Relaxed surfaces of Zr5BN4 (I4/m)

Miller indices refer to the conventional cell with roughly a = 7.4 Å, c = 4.7 Å. A slab's termination, or an adsorbate's site, needn't be the most stable one. Unless it was free, the lattice is the bulk crystal's, which may come from another functional.

A (310) slab (5 B, 20 N and 25 Zr atoms), relaxed in r2SCAN:
50
Lattice="4.6289 0 0 2.3145 11.6375 0 0 0 24.3448" pbc="T T F"
B 2.314 2.326 7.407
N 4.629 9.255 7.508
Zr 4.629 2.315 7.587
Zr 2.315 4.697 7.639
N 4.629 4.737 7.554
N 2.314 7.007 7.561
Zr 2.315 9.31 7.593
N 2.314 11.593 7.556
Zr 4.629 11.583 7.646
Zr 4.629 6.993 7.7
N 2.315 0.017 9.815
Zr 2.315 2.32 9.839
N 4.629 2.333 9.797
N 2.314 4.64 9.799
N 4.629 6.967 9.848
B 2.314 9.306 9.824
Zr 4.629 0.011 9.868
Zr 4.629 4.639 9.857
Zr 2.315 6.979 9.906
Zr 4.629 9.314 9.904
Zr 2.314 0.005 12.128
N 2.314 2.311 12.143
Zr 4.628 2.317 12.183
Zr 2.314 4.655 12.172
B 4.629 4.655 12.172
N 2.314 6.999 12.202
Zr 4.629 6.993 12.161
Zr 2.315 9.305 12.217
N 4.628 9.323 12.189
N 2.315 11.624 12.156
Zr 2.314 2.331 14.439
Zr 2.314 11.633 14.441
B 2.314 0.004 14.521
N 4.629 2.343 14.497
N 2.314 4.67 14.546
Zr 4.629 4.671 14.488
Zr 2.314 6.99 14.506
N 4.629 6.977 14.548
N 2.314 9.293 14.53
Zr 4.629 9.299 14.476
Zr 4.629 2.317 16.645
Zr 2.314 4.613 16.706
Zr 2.314 9.364 16.699
Zr 2.314 0 16.752
N 4.629 0.055 16.836
N 2.315 2.303 16.784
N 4.629 4.573 16.791
Zr 4.629 6.995 16.757
N 4.629 9.354 16.789
B 2.315 6.984 16.938

A (310) slab with N6Zr10 beyond the crystal's formula (8 B, 38 N and 50 Zr atoms), relaxed in r2SCAN:
96
Lattice="9.2579 0 0 2.3145 11.6375 0 0 0 24.3448" pbc="T T F"
B 6.954 2.329 7.395
N 4.585 -0.001 7.535
N 4.612 4.7 7.528
N 2.297 6.971 7.525
N 6.971 6.996 7.525
N 4.629 9.311 7.5
N 9.258 9.273 7.488
N 2.352 11.631 7.53
Zr 9.248 2.174 7.579
Zr 4.652 2.283 7.621
Zr 6.805 4.729 7.619
Zr 2.427 4.804 7.625
Zr 2.317 9.298 7.587
Zr 6.939 9.3 7.595
Zr 4.638 7.033 7.707
Zr 9.231 7.138 7.672
Zr 4.652 11.471 7.665
Zr 9.234 11.579 7.656
N 2.318 0.016 9.831
N 6.94 0.022 9.832
N 4.627 2.329 9.825
Zr 6.965 2.34 9.82
N 9.261 2.319 9.813
N 2.317 4.649 9.819
N 6.935 4.649 9.798
B 2.314 9.305 9.832
B 6.942 9.308 9.836
Zr 4.629 0.016 9.878
Zr 9.257 0.015 9.875
Zr 2.29 2.348 9.906
Zr 4.613 4.645 9.854
Zr 9.27 4.627 9.87
Zr 2.3 6.959 9.892
N 4.627 6.979 9.866
Zr 6.955 6.969 9.908
N 9.256 6.98 9.851
Zr 4.63 9.309 9.911
Zr 9.256 9.315 9.902
Zr 6.942 0.003 12.148
N 2.314 2.315 12.137
N 6.945 2.315 12.143
Zr 4.632 11.635 12.145
N 6.949 11.629 12.15
Zr 4.632 2.315 12.177
Zr 9.257 2.303 12.174
Zr 6.936 4.648 12.18
Zr 2.322 4.662 12.164
B 4.629 4.655 12.172
B 9.258 4.655 12.172
N 2.313 6.995 12.202
Zr 4.626 6.995 12.168
N 6.944 6.995 12.208
Zr 9.259 7.007 12.171
Zr 2.316 9.307 12.197
N 4.623 9.318 12.195
Zr 6.94 9.312 12.2
N 9.262 9.325 12.19
N 2.311 11.623 12.155
Zr 4.628 0.001 14.434
Zr 2.303 2.341 14.437
Zr 6.968 6.962 14.438
Zr 2.316 11.633 14.443
B 2.316 0.002 14.509
B 6.944 0.005 14.513
N 4.631 2.331 14.479
N 9.26 2.33 14.494
Zr 6.958 2.351 14.453
N 2.323 4.661 14.547
Zr 4.645 4.665 14.491
N 6.941 4.661 14.525
Zr 9.246 4.683 14.475
Zr 2.293 6.97 14.524
N 4.631 6.981 14.52
N 9.254 6.991 14.532
N 2.318 9.288 14.513
Zr 4.629 9.294 14.467
N 6.94 9.294 14.514
Zr 9.259 9.295 14.469
Zr 4.62 2.277 16.638
Zr 2.319 0.01 16.75
Zr 9.285 2.172 16.673
Zr 6.831 4.506 16.72
Zr 2.453 4.581 16.726
Zr 4.606 7.027 16.724
Zr 2.338 9.369 16.689
Zr 6.921 9.477 16.68
N 4.629 -0.001 16.845
Zr 6.941 0.012 16.757
N 2.287 2.314 16.82
N 6.96 2.339 16.82
N 4.645 4.61 16.817
Zr 9.268 7.136 16.766
N 4.673 9.311 16.81
N 9.22 9.317 16.815
N 9.258 0.037 16.856
B 2.303 6.981 16.95

A (310) slab with N14Zr20 beyond the crystal's formula (6 B, 38 N and 50 Zr atoms), relaxed in r2SCAN:
94
Lattice="9.2579 0 0 2.3145 11.6375 0 0 0 24.3448" pbc="T T F"
B 6.955 2.335 7.403
N 4.613 4.705 7.542
N 2.307 6.998 7.513
N 4.616 9.306 7.504
N 9.265 9.276 7.493
N 2.344 11.615 7.53
N 4.575 0.002 7.555
Zr 9.256 2.17 7.585
Zr 4.662 2.262 7.624
Zr 6.8 4.743 7.621
Zr 2.419 4.818 7.629
N 6.966 7.001 7.557
Zr 6.941 9.295 7.606
Zr 4.591 7.063 7.728
Zr 9.275 7.15 7.694
Zr 2.318 9.294 7.652
Zr 4.619 11.45 7.694
Zr 9.274 11.559 7.692
N 2.328 0.03 9.849
N 4.63 2.327 9.807
Zr 6.969 2.337 9.84
N 9.258 2.308 9.81
N 2.32 4.653 9.833
N 6.931 4.653 9.791
B 6.942 9.304 9.849
Zr 0.011 0.046 9.877
Zr 4.626 0.011 9.887
N 6.943 0.02 9.854
Zr 2.287 2.354 9.908
Zr 9.272 4.635 9.868
Zr 4.609 4.661 9.857
Zr 2.291 6.91 9.89
N 4.629 6.985 9.892
Zr 6.956 6.969 9.921
N 9.25 6.979 9.876
Zr 4.647 9.306 9.921
Zr 9.24 9.309 9.91
Zr 9.279 11.628 12.043
N 2.32 2.315 12.138
Zr 4.613 11.623 12.133
Zr 4.646 2.305 12.175
N 6.943 2.298 12.159
Zr 9.249 2.29 12.17
Zr 6.936 4.642 12.183
Zr 2.322 4.668 12.162
B 4.629 4.655 12.172
B 9.258 4.655 12.172
N 2.315 7.012 12.186
Zr 4.612 7.006 12.17
N 6.938 6.995 12.207
Zr 9.267 7.02 12.175
N 4.616 9.313 12.185
Zr 6.959 9.325 12.212
N 9.256 9.336 12.19
N 2.316 11.611 12.155
N 6.957 11.634 12.16
Zr 2.293 9.319 12.302
Zr 0.018 0.001 14.435
Zr 4.611 0.004 14.424
Zr 2.302 2.341 14.424
Zr 6.971 6.956 14.436
B 2.316 0.007 14.495
N 4.628 2.325 14.453
N 9.266 2.331 14.469
Zr 6.967 2.4 14.455
Zr 4.649 4.649 14.488
N 6.938 4.657 14.511
Zr 9.244 4.675 14.476
Zr 2.289 6.973 14.505
N 4.628 6.983 14.538
N 9.258 7.002 14.535
N 2.315 9.29 14.491
Zr 4.632 9.299 14.457
N 6.93 9.28 14.496
Zr 9.247 9.264 14.468
N 2.326 4.657 14.554
Zr 4.667 2.247 16.617
Zr 2.317 0.015 16.739
Zr 6.94 0.016 16.693
Zr 9.24 2.16 16.651
Zr 6.839 4.492 16.716
Zr 2.458 4.567 16.724
Zr 4.596 7.048 16.721
Zr 2.298 9.388 16.653
Zr 6.953 9.497 16.651
N 4.642 0.004 16.841
N 2.292 2.309 16.787
N 6.951 2.312 16.831
N 4.645 4.605 16.803
Zr 9.26 7.14 16.76
N 4.683 9.308 16.789
N 9.228 9.333 16.815
N 9.251 0.034 16.851
B 2.303 6.975 16.942

A (310) slab with BN2Zr5 beyond the crystal's formula (10 B, 38 N and 50 Zr atoms), relaxed in r2SCAN:
98
Lattice="9.2579 0 0 2.3145 11.6375 0 0 0 24.3448" pbc="T T F"
B 2.297 2.358 7.391
B 6.96 2.357 7.392
N 2.29 7.007 7.523
N 6.969 7.004 7.523
N 4.627 9.275 7.489
N 9.26 9.282 7.49
Zr 9.259 2.136 7.551
Zr 4.629 2.262 7.602
Zr 2.454 4.728 7.614
N 4.629 4.715 7.552
Zr 6.803 4.727 7.613
Zr 2.339 9.311 7.59
Zr 6.92 9.306 7.593
N 2.317 11.607 7.55
N 6.941 11.611 7.55
Zr 4.629 7.043 7.707
Zr 9.257 7.148 7.673
Zr 4.666 11.558 7.66
Zr 9.22 11.558 7.655
N 2.318 0.021 9.828
N 6.939 0.025 9.826
Zr 2.29 2.341 9.822
N 4.628 2.329 9.813
Zr 6.967 2.341 9.82
N 9.259 2.318 9.798
N 2.324 4.641 9.799
N 6.935 4.642 9.798
N 9.259 6.975 9.847
B 2.319 9.304 9.834
B 6.939 9.307 9.835
Zr 4.632 0.008 9.884
Zr 9.254 0.004 9.885
Zr 4.629 4.648 9.866
Zr 9.258 4.638 9.873
Zr 2.293 6.966 9.886
N 4.629 6.972 9.863
Zr 6.965 6.964 9.89
Zr 4.628 9.304 9.91
Zr 9.259 9.305 9.905
Zr 2.323 0.006 12.141
Zr 6.934 0.004 12.143
N 2.314 2.318 12.138
N 6.943 2.314 12.139
Zr 4.625 2.314 12.183
Zr 9.26 2.304 12.19
Zr 2.321 4.656 12.17
B 4.629 4.655 12.172
Zr 6.937 4.654 12.174
B 9.258 4.655 12.172
N 2.315 6.996 12.206
Zr 4.633 6.996 12.162
N 6.943 6.992 12.206
Zr 9.255 7.006 12.155
Zr 2.324 9.306 12.201
N 4.624 9.317 12.189
Zr 6.935 9.304 12.204
N 9.263 9.323 12.193
N 6.948 11.631 12.156
N 11.567 11.625 12.152
Zr 4.63 0.006 14.435
Zr 9.257 0.005 14.44
B 2.319 0.003 14.51
B 6.939 0.006 14.511
Zr 2.293 2.346 14.455
N 4.629 2.338 14.482
Zr 6.965 2.344 14.458
N 9.257 2.335 14.498
N 2.323 4.668 14.547
Zr 4.629 4.662 14.479
N 6.934 4.669 14.546
Zr 9.258 4.672 14.472
Zr 2.291 6.969 14.524
N 4.63 6.981 14.532
Zr 6.968 6.969 14.522
N 9.257 6.993 14.547
N 2.319 9.285 14.519
Zr 4.626 9.302 14.461
N 6.94 9.289 14.517
Zr 9.262 9.306 14.46
Zr 4.629 2.267 16.638
Zr 9.259 2.162 16.672
Zr 2.455 4.583 16.732
Zr 6.804 4.582 16.731
Zr 4.629 7.048 16.743
Zr 2.352 9.39 16.69
Zr 6.907 9.39 16.685
Zr 2.338 0.004 16.752
Zr 6.919 -0.001 16.755
N 2.289 2.306 16.822
N 6.968 2.303 16.822
N 4.629 4.595 16.793
Zr 9.257 7.174 16.794
N 4.632 9.336 16.795
N 9.256 9.34 16.795
N 4.631 0.035 16.856
N 9.255 0.028 16.855
B 2.298 6.953 16.953
B 6.961 6.952 16.954

A (310) slab with N8Zr10 beyond the crystal's formula (3 B, 20 N and 25 Zr atoms), relaxed in r2SCAN:
48
Lattice="4.6289 0 0 2.3145 11.6375 0 0 0 24.3448" pbc="T T F"
N 4.628 4.683 7.507
N 4.629 9.3 7.518
N 2.315 11.63 7.496
Zr 4.628 2.325 7.636
N 2.314 6.962 7.56
Zr 2.314 9.288 7.595
Zr 2.314 4.77 7.667
Zr 4.629 6.99 7.703
Zr 4.629 11.509 7.653
Zr 4.629 0.034 9.843
N 4.628 2.333 9.843
Zr 4.629 4.619 9.844
N 2.314 4.665 9.831
N 4.629 6.973 9.85
B 2.314 9.306 9.836
N 4.629 11.633 9.834
Zr 2.314 2.32 9.868
Zr 2.314 6.982 9.914
Zr 4.629 9.328 9.897
N 2.314 2.312 12.13
N 2.314 11.618 12.148
Zr 4.629 11.632 12.145
Zr 4.629 2.308 12.166
Zr 2.314 4.655 12.172
B 4.629 4.655 12.172
N 2.315 6.998 12.215
Zr 4.629 7.002 12.178
Zr 2.315 9.316 12.2
N 4.629 9.33 12.197
Zr 2.315 2.328 14.431
Zr 2.315 11.62 14.447
B 2.314 0.004 14.509
N 4.629 2.337 14.495
N 2.314 4.645 14.513
Zr 4.629 4.691 14.501
Zr 2.315 6.99 14.477
N 4.629 6.977 14.501
N 2.315 9.315 14.511
Zr 4.629 9.276 14.502
Zr 4.629 2.32 16.642
Zr 2.315 0.022 16.75
Zr 2.315 4.54 16.677
Zr 4.629 6.985 16.709
Zr 2.315 9.438 16.692
N 4.629 0.01 16.827
N 2.315 2.348 16.785
N 4.629 4.627 16.838
N 4.629 9.318 16.849

A (310) slab with N24Zr30 beyond the crystal's formula (4 B, 40 N and 50 Zr atoms), relaxed in r2SCAN:
94
Lattice="9.2579 0 0 2.3145 11.6375 0 0 0 24.3448" pbc="T T F"
N 4.63 0.003 7.532
N 4.632 4.669 7.521
N 9.257 4.675 7.514
N 2.315 6.993 7.532
N 4.624 9.296 7.504
N 9.265 9.298 7.508
N 2.323 11.624 7.497
Zr 4.617 2.311 7.645
Zr 9.261 2.326 7.642
N 6.942 6.968 7.581
Zr 6.94 9.295 7.604
Zr 2.313 4.803 7.672
Zr 6.943 4.795 7.667
Zr 4.587 7.035 7.717
Zr 9.3 7.03 7.717
Zr 2.32 9.286 7.651
Zr 4.577 11.487 7.691
Zr 9.307 11.484 7.694
N 4.632 2.337 9.82
N 9.259 2.328 9.837
Zr 9.26 4.644 9.845
N 2.314 4.671 9.843
Zr 4.625 4.65 9.848
N 6.94 4.67 9.82
B 6.943 9.31 9.846
N 2.319 0.006 9.852
Zr 4.63 0.027 9.861
N 6.937 0.004 9.854
Zr 9.256 0.061 9.854
Zr 2.309 2.321 9.881
Zr 6.951 2.322 9.901
Zr 2.315 6.94 9.909
N 4.639 6.982 9.88
Zr 6.943 6.983 9.928
N 9.25 6.98 9.878
Zr 4.642 9.315 9.914
Zr 9.245 9.314 9.908
Zr 9.279 11.626 12.045
N 2.318 2.313 12.135
N 6.943 2.303 12.145
N 2.313 11.61 12.149
Zr 4.611 11.621 12.13
Zr 4.64 2.299 12.168
Zr 9.248 2.296 12.171
Zr 2.313 4.659 12.167
B 4.629 4.655 12.172
Zr 6.944 4.651 12.178
B 9.258 4.655 12.172
N 2.315 7.007 12.2
Zr 4.618 7.011 12.176
N 6.94 6.997 12.21
Zr 9.268 7.014 12.173
N 4.621 9.322 12.185
Zr 6.961 9.327 12.215
N 9.259 9.337 12.196
N 6.951 11.626 12.16
Zr 2.293 9.321 12.3
Zr 2.315 2.327 14.417
Zr 6.943 2.37 14.436
Zr 2.307 6.988 14.444
Zr 2.328 11.633 14.437
Zr 6.93 11.633 14.431
B 2.315 0 14.499
N 4.619 2.328 14.465
N 9.265 2.33 14.466
N 2.318 4.64 14.524
N 6.944 4.639 14.502
Zr 4.633 4.66 14.497
Zr 9.256 4.666 14.5
N 4.626 6.973 14.525
Zr 6.949 6.989 14.463
N 9.257 6.982 14.508
Zr 9.26 9.249 14.491
N 2.32 9.306 14.491
Zr 4.628 9.283 14.484
N 6.939 9.304 14.492
Zr 4.671 2.275 16.627
Zr 9.215 2.28 16.628
Zr 2.318 0.015 16.741
Zr 6.938 0.024 16.693
Zr 2.315 4.515 16.678
Zr 6.945 4.507 16.672
Zr 4.641 6.999 16.7
Zr 9.255 6.984 16.702
Zr 2.265 9.464 16.651
Zr 6.995 9.461 16.653
N 4.634 0.014 16.841
N 9.25 0.012 16.837
N 2.316 2.342 16.763
N 6.943 2.317 16.813
N 4.625 4.641 16.824
N 9.258 4.635 16.831
N 4.628 9.307 16.813
N 9.249 9.324 16.848

A (310) slab with N22Zr30 beyond the crystal's formula (4 B, 38 N and 50 Zr atoms), relaxed in r2SCAN:
92
Lattice="9.2579 0 0 2.3145 11.6375 0 0 0 24.3448" pbc="T T F"
N 4.625 0.012 7.534
N 4.631 4.7 7.508
N 2.313 6.994 7.513
N 4.626 9.307 7.504
N 9.269 9.304 7.506
N 2.331 11.62 7.495
Zr 9.26 2.215 7.619
Zr 2.424 4.783 7.638
Zr 6.815 4.801 7.629
N 6.954 6.966 7.57
Zr 2.339 9.301 7.644
Zr 6.927 9.303 7.604
Zr 4.622 2.263 7.66
Zr 4.578 7.051 7.722
Zr 9.315 7.16 7.695
Zr 4.6 11.486 7.699
Zr 9.292 11.487 7.704
N 4.635 2.33 9.834
N 9.256 2.315 9.833
N 2.321 4.669 9.843
Zr 4.627 4.657 9.847
N 6.936 4.666 9.82
N 2.32 0.004 9.862
Zr 4.628 0.021 9.876
N 6.941 0.008 9.862
Zr 9.262 0.061 9.864
Zr 2.29 2.349 9.864
Zr 6.969 2.349 9.889
Zr 9.26 4.625 9.863
Zr 2.296 6.921 9.892
N 4.634 6.991 9.894
Zr 6.961 6.965 9.908
N 9.252 6.98 9.875
Zr 4.647 9.306 9.917
B 6.94 9.303 9.852
Zr 9.243 9.31 9.914
Zr 9.274 11.63 12.039
N 2.319 2.317 12.135
Zr 4.62 11.628 12.135
Zr 4.638 2.303 12.165
N 6.944 2.299 12.151
Zr 9.254 2.293 12.16
Zr 2.321 4.659 12.166
B 4.629 4.655 12.172
Zr 6.937 4.651 12.178
B 9.258 4.655 12.172
N 2.314 7.011 12.194
Zr 4.62 7.007 12.18
N 6.939 6.993 12.21
Zr 9.261 7.017 12.185
N 4.615 9.318 12.179
Zr 6.952 9.319 12.21
N 9.259 9.338 12.194
N 2.313 11.609 12.151
N 6.957 11.629 12.166
Zr 2.299 9.318 12.306
Zr 0.015 0 14.431
Zr 4.611 0.004 14.428
Zr 2.297 2.345 14.437
B 2.318 0.007 14.493
N 4.624 2.319 14.451
N 9.264 2.33 14.47
Zr 6.961 2.389 14.453
N 2.322 4.644 14.524
N 6.937 4.641 14.502
Zr 4.631 4.653 14.498
Zr 9.256 4.685 14.482
Zr 2.289 6.962 14.456
N 4.623 6.98 14.511
Zr 6.968 6.961 14.481
N 9.26 6.995 14.512
Zr 9.254 9.249 14.481
N 2.317 9.302 14.482
Zr 4.629 9.289 14.469
N 6.937 9.306 14.482
Zr 9.2 2.15 16.65
Zr 4.68 2.259 16.623
Zr 2.28 9.461 16.641
Zr 6.973 9.462 16.645
Zr 2.331 0.007 16.74
Zr 6.919 0.009 16.701
Zr 2.443 4.509 16.716
Zr 6.834 4.527 16.707
Zr 4.636 7.047 16.685
Zr 9.256 7.095 16.726
N 4.632 0.003 16.841
N 9.247 0.006 16.838
N 2.303 2.344 16.775
N 6.945 2.316 16.831
N 4.627 4.61 16.837
N 4.633 9.298 16.811
N 9.241 9.328 16.85

A (310) slab with N12Zr20 beyond the crystal's formula (6 B, 36 N and 50 Zr atoms), relaxed in r2SCAN:
92
Lattice="9.2579 0 0 2.3145 11.6375 0 0 0 24.3448" pbc="T T F"
N 4.631 4.696 7.503
N 2.303 6.939 7.524
N 6.952 6.946 7.55
N 4.633 9.304 7.494
N 9.255 9.284 7.464
N 2.328 11.614 7.46
N 6.936 11.624 7.457
Zr 9.194 2.174 7.631
Zr 2.436 4.746 7.635
Zr 6.821 4.762 7.63
Zr 2.311 9.304 7.594
Zr 6.947 9.306 7.591
Zr 4.645 11.476 7.644
Zr 9.248 11.48 7.619
Zr 4.682 2.232 7.668
Zr 4.619 7.015 7.704
Zr 9.271 7.13 7.661
Zr 4.635 4.615 9.84
N 2.323 4.662 9.826
N 6.938 4.674 9.847
N 9.253 6.965 9.839
B 6.944 9.309 9.84
N 4.629 11.631 9.849
Zr 0.068 0.047 9.852
Zr 4.561 0.048 9.851
Zr 2.294 2.344 9.853
N 4.62 2.338 9.886
N 9.263 2.333 9.86
Zr 6.96 2.384 9.859
Zr 9.252 4.601 9.856
Zr 2.308 6.967 9.889
N 4.634 6.963 9.864
Zr 6.953 6.972 9.892
Zr 9.256 9.249 9.893
B 2.315 9.31 9.852
Zr 4.632 9.305 9.898
N 2.321 2.321 12.133
N 6.939 2.322 12.139
Zr 2.304 9.316 12.117
Zr 4.642 2.299 12.15
Zr 9.245 2.29 12.15
Zr 2.322 4.654 12.166
B 4.629 4.655 12.172
Zr 6.936 4.656 12.178
B 9.258 4.655 12.172
N 2.319 6.988 12.206
Zr 4.616 7.011 12.194
N 6.937 6.989 12.212
Zr 9.27 7.02 12.195
N 4.633 9.325 12.193
Zr 6.951 9.322 12.174
N 9.252 9.328 12.189
N 2.32 11.619 12.156
Zr 4.622 11.625 12.171
N 6.94 11.623 12.151
Zr 9.269 11.631 12.227
Zr 4.626 0.005 14.447
B 2.313 0.001 14.504
B 6.943 0 14.492
Zr 9.26 0.061 14.452
Zr 2.305 2.338 14.453
N 4.624 2.347 14.481
Zr 6.95 2.343 14.456
N 9.263 2.345 14.506
N 2.32 4.636 14.498
N 6.935 4.648 14.519
Zr 4.623 4.695 14.505
Zr 9.263 4.709 14.489
Zr 2.298 6.926 14.486
N 4.638 6.972 14.459
Zr 6.964 6.966 14.492
N 9.253 6.977 14.485
Zr 4.697 9.262 14.494
N 6.944 9.316 14.496
Zr 9.19 9.263 14.493
Zr 4.639 2.295 16.641
Zr 9.245 2.18 16.684
Zr 2.436 4.548 16.715
Zr 6.822 4.564 16.71
Zr 4.576 7.078 16.677
Zr 9.322 7.136 16.714
Zr 2.324 9.467 16.726
Zr 6.928 9.471 16.701
Zr 2.311 0.004 16.754
Zr 6.947 0.006 16.751
N 2.305 2.364 16.795
N 6.955 2.371 16.821
N 4.627 4.614 16.842
N 4.625 0.006 16.85
N 9.261 0.026 16.88
N 4.636 9.324 16.888
N 9.244 9.334 16.885

A (310) slab with BZr5 beyond the crystal's formula (10 B, 36 N and 50 Zr atoms), relaxed in r2SCAN:
96
Lattice="9.2579 0 0 2.3145 11.6375 0 0 0 24.3448" pbc="T T F"
B 2.317 2.304 7.412
B 6.944 2.329 7.402
N 4.631 4.721 7.511
N 9.254 4.711 7.504
N 2.321 7.019 7.493
N 6.909 7.027 7.535
N 9.258 9.281 7.525
Zr 2.325 0.033 7.611
Zr 4.629 2.368 7.606
Zr 9.261 2.369 7.61
Zr 2.284 4.726 7.589
Zr 6.976 4.723 7.628
Zr 2.188 9.302 7.561
Zr 7.084 9.292 7.569
N 2.329 11.591 7.553
N 6.932 11.596 7.554
Zr 9.257 11.636 7.647
Zr 4.59 6.854 7.674
Zr 9.309 6.938 7.702
N 2.311 0.029 9.807
N 6.951 0.03 9.813
N 4.642 2.324 9.81
N 9.248 2.322 9.814
Zr 4.661 4.647 9.842
N 6.948 4.656 9.809
Zr 9.224 4.653 9.847
N 4.642 6.992 9.848
B 2.311 9.291 9.818
B 6.951 9.313 9.812
Zr 0.017 0.007 9.855
Zr 4.614 0.014 9.859
Zr 2.319 2.299 9.872
Zr 6.938 2.336 9.853
Zr 2.331 6.994 9.896
Zr 6.93 6.984 9.888
N 9.248 6.987 9.864
Zr 4.631 9.316 9.948
Zr 9.259 9.304 9.921
Zr 2.309 0.024 12.143
Zr 6.949 0.019 12.136
N 6.944 2.294 12.147
Zr 6.946 4.658 12.06
N 2.311 11.625 12.149
N 2.312 2.293 12.167
Zr 4.632 2.348 12.169
Zr 9.254 2.348 12.169
B 4.629 4.655 12.172
B 9.258 4.655 12.172
N 2.314 7.016 12.198
Zr 4.626 6.962 12.176
N 6.946 7.017 12.178
Zr 9.262 6.962 12.175
Zr 2.309 9.291 12.209
N 4.629 9.319 12.167
Zr 6.949 9.286 12.202
N 9.261 9.322 12.196
N 6.943 11.628 12.177
Zr 2.312 4.652 12.285
Zr 9.256 0.006 14.423
Zr 6.927 2.316 14.449
Zr 6.942 11.632 14.397
B 6.946 0.019 14.527
Zr 2.328 2.326 14.456
N 4.616 2.318 14.497
N 9.268 2.323 14.481
N 2.31 4.654 14.536
Zr 4.597 4.663 14.503
Zr 9.292 4.657 14.498
Zr 2.319 6.974 14.491
N 4.616 6.986 14.535
Zr 6.939 7.011 14.473
N 9.268 6.988 14.53
N 2.307 9.28 14.532
Zr 4.644 9.296 14.486
N 6.947 9.281 14.538
Zr 9.241 9.303 14.49
B 4.621 11.634 14.533
Zr 9.207 2.372 16.643
Zr 4.668 2.456 16.67
Zr 2.282 4.587 16.717
Zr 4.629 6.942 16.739
Zr 9.255 6.941 16.735
Zr 2.315 9.312 16.698
Zr 6.933 9.277 16.734
Zr 2.174 0.018 16.776
Zr 7.07 0.008 16.784
N 9.257 0.029 16.82
N 2.349 2.283 16.81
N 4.627 4.589 16.834
Zr 6.974 4.584 16.756
N 9.262 4.599 16.841
N 4.64 9.352 16.791
N 9.244 9.356 16.792
N 6.937 2.291 16.852
B 2.313 6.981 16.943
B 6.941 7.006 16.933

A (310) slab with BZr5 beyond the crystal's formula (10 B, 36 N and 50 Zr atoms), relaxed in r2SCAN:
96
Lattice="9.2579 0 0 2.3145 11.6375 0 0 0 24.3448" pbc="T T F"
B 2.301 2.323 7.417
B 6.96 2.351 7.416
N 4.628 4.724 7.546
N 2.306 7.01 7.496
N 6.947 7.012 7.507
N 9.254 9.286 7.502
N 2.325 11.612 7.53
N 6.934 11.613 7.538
Zr 2.357 0.005 7.63
Zr 9.248 2.161 7.563
Zr 4.638 2.3 7.611
Zr 2.422 4.73 7.626
Zr 6.83 4.733 7.623
Zr 2.211 9.304 7.565
Zr 7.048 9.297 7.57
Zr 4.625 6.945 7.685
Zr 9.263 7.08 7.688
Zr 9.225 11.59 7.658
N 2.316 0.02 9.821
N 6.943 0.028 9.834
Zr 2.297 2.331 9.828
N 4.631 2.335 9.82
Zr 6.96 2.337 9.824
N 9.255 2.324 9.811
N 2.323 4.637 9.814
N 6.936 4.639 9.812
B 2.31 9.307 9.828
B 6.949 9.309 9.827
Zr 4.623 0.004 9.876
Zr 9.262 4.643 9.875
Zr 4.625 4.651 9.861
Zr 2.314 6.977 9.869
N 4.63 6.968 9.868
Zr 6.944 6.975 9.876
N 9.257 6.971 9.865
Zr 4.628 9.307 9.948
Zr 9.261 9.302 9.912
Zr 2.324 11.634 9.868
Zr 2.318 0.019 12.149
N 2.311 2.322 12.144
N 6.946 2.316 12.14
N 11.568 11.625 12.146
Zr 6.941 0.011 12.155
Zr 4.629 2.322 12.182
Zr 9.256 2.311 12.19
Zr 2.318 4.656 12.171
B 4.629 4.655 12.172
Zr 6.939 4.654 12.174
B 9.258 4.655 12.172
N 2.312 6.994 12.205
Zr 4.629 6.988 12.163
N 6.946 6.988 12.201
Zr 9.26 6.999 12.154
Zr 2.317 9.299 12.189
N 4.624 9.321 12.17
Zr 6.94 9.291 12.196
N 9.262 9.323 12.199
N 6.948 11.627 12.175
Zr 4.63 0.003 14.396
Zr 9.255 0.008 14.433
B 2.309 0.001 14.517
B 6.948 0.003 14.517
Zr 2.314 2.335 14.469
N 4.628 2.342 14.477
Zr 6.944 2.333 14.476
N 9.259 2.339 14.48
N 2.322 4.671 14.533
Zr 4.633 4.659 14.483
N 6.935 4.673 14.531
Zr 9.254 4.667 14.47
Zr 2.298 6.973 14.52
N 4.627 6.975 14.524
Zr 6.961 6.979 14.517
N 9.261 6.986 14.534
N 2.315 9.282 14.511
Zr 4.635 9.306 14.469
N 6.942 9.29 14.524
Zr 9.248 9.313 14.477
Zr 9.253 2.23 16.657
Zr 4.633 2.365 16.66
Zr 2.428 4.577 16.721
Zr 6.836 4.58 16.719
Zr 4.62 7.01 16.734
Zr 6.9 9.305 16.715
Zr 2.348 9.357 16.687
Zr 2.21 0.013 16.775
Zr 7.047 0.006 16.78
N 9.262 0.024 16.843
N 2.311 2.298 16.837
N 6.952 2.3 16.849
N 4.629 4.586 16.799
Zr 9.268 7.149 16.782
N 4.638 9.335 16.807
N 9.248 9.336 16.815
B 2.297 6.959 16.929
B 6.957 6.987 16.928

A (001) slab with OH added as an adsorbate (4 B, 1 H, 16 N, 1 O and 20 Zr atoms), relaxed in r2SCAN with the first 20 atoms held:
42
Lattice="7.3602 0 0 0 7.3602 0 0 0 21.9434" pbc="T T F"
B 3.68 3.68 6.113
Zr 0 0 6.345
N 5.161 0.737 6.288
N 0.737 2.199 6.288
N 6.623 5.161 6.288
N 2.199 6.623 6.288
Zr 2.929 1.445 6.357
Zr 5.916 2.929 6.357
Zr 1.445 4.431 6.357
Zr 4.431 5.916 6.357
B 0 0 8.547
N 2.941 1.473 8.47
N 5.887 2.941 8.47
Zr 3.68 3.68 8.547
N 1.473 4.419 8.47
N 4.419 5.887 8.47
Zr 5.149 0.742 8.62
Zr 0.742 2.211 8.62
Zr 6.618 5.149 8.62
Zr 2.211 6.618 8.62
Zr 2.928 1.451 10.841
Zr 5.889 2.938 10.824
Zr 1.479 4.44 10.839
Zr 4.383 5.905 10.841
B 3.681 3.675 10.894
Zr 0.048 7.341 10.91
N 5.155 0.74 10.973
N 0.74 2.201 10.979
N 6.624 5.155 10.972
N 2.21 6.611 10.957
Zr 5.126 0.749 13.087
N 2.934 1.495 13.14
Zr 0.749 2.239 13.091
N 5.877 2.942 13.15
Zr 3.675 3.676 13.094
N 1.464 4.407 13.134
Zr 6.597 5.124 13.084
N 4.441 5.876 13.094
B 7.338 0.006 13.328
Zr 2.247 6.603 13.419
O 2.568 6.503 15.387
H 1.967 6.728 16.096
